Relaxed surfaces of Sc4CSb2 (I4/mmm)

Miller indices refer to the conventional cell with roughly a = 4.4 Å, c = 14.6 Å. A slab's termination, or an adsorbate's site, needn't be the most stable one. Unless it was free, the lattice is the bulk crystal's, which may come from another functional.

A (001) slab (2 C, 4 Sb and 8 Sc atoms), relaxed in PBEsol:
14
Lattice="4.3999 0 0 0 4.3999 0 0 0 26.7392" pbc="T T F"
Sc 0 0 7.539
Sb 2.2 2.2 7.522
C 0 0 9.695
Sc 2.2 0 9.704
Sc 0 2.2 9.704
Sb 2.2 2.2 11.815
Sc 0 0 11.986
Sc 2.2 2.2 14.754
Sb 0 0 14.924
Sc 2.2 0 17.036
Sc 0 2.2 17.036
C 2.2 2.2 17.044
Sb 0 0 19.218
Sc 2.2 2.2 19.201
